Crystal record: Hf4Pt3Ag (Pm)

This crystal was built from Hf4Pt3Pd (Pm; itself a constructed crystal) by replacing Pd by Ag.

How was it computed?
Structure relaxed by r2SCAN in our DFT code. Relaxed separately: the hybrid HSE06 (our DFT code) and PBEsol (our DFT code).

Computing times, on virtual CPUs of a shared AMD EPYC server
Method | k-points | One run
r2SCAN (our DFT code) | 7×8×6 | 3.8 min on 1 CPU
PBEsol (our DFT code) | 7×8×6 | 2.5 min on 1 CPU
rMS-RPBEl (VASP) | 7×8×6 | not given
r2SCAN+rVV10 (our DFT code) | 7×8×6 | 2.1 min on 1 CPU
HSE06 (our DFT code) | 6×7×5 | 86 s on 8 CPUs
One run is the wall time to compute the 8-atom cell from scratch, at fixed geometry with those k-points, plus any analysis of its bands, orbitals and charges, which differs between methods.

HSE06 tends to make a metal's bands too wide and its moments too large, so a GGA is often nearer to measurement. The density of states is a broadened average over interpolated bands, and can be 20% or more from the value at the Fermi level itself.

Where are the atoms?
{"space_group": "Pm (No. 6)", "abc_angstrom": [5.469, 4.323, 6.764], "angles": [90, 108.54, 90], "sites": [["Ag", "1a", 0.4609, 0, 0.8627], ["Hf", "1a", 0.0088, 0, 0.0028], ["Hf", "1a", 0.992, 0, 0.4958], ["Hf", "1b", 0.5708, 0.5, 0.6345], ["Hf", "1b", 0.569, 0.5, 0.1518], ["Pt", "1a", 0.4637, 0, 0.367], ["Pt", "1b", 0.1056, 0.5, 0.7762], ["Pt", "1b", 0.0943, 0.5, 0.2742]]}

What does the calculation predict?
Property | Method and value
Formation energy (eV/atom) | r2SCAN gives −0.885, HSE06 gives −0.928, PBEsol gives −0.816
Volume per atom (Å³) | r2SCAN gives 18.95, HSE06 gives 18.99, PBEsol gives 18.58
Bulk modulus (GPa) | r2SCAN gives 172, PBEsol gives 174
Density of states at E_F (states/eV per atom) | r2SCAN gives 0.49, HSE06 gives 0.34, PBEsol gives 0.55
Shear modulus (GPa) | r2SCAN gives 46

It has no band gap in r2SCAN, and the states at the Fermi level are mainly Hf d. It has none in HSE06 either. The machine-learned potential SevenNet-0 disagrees on the shear modulus, giving 24 GPa.

What is known of its stability?
At 0 K, PBEsol finds no imaginary vibration at the zone centre, though the machine-learned potential SevenNet-0 finds it unstable, with imaginary vibration in a supercell of 64 atoms (down to 33i cm⁻¹).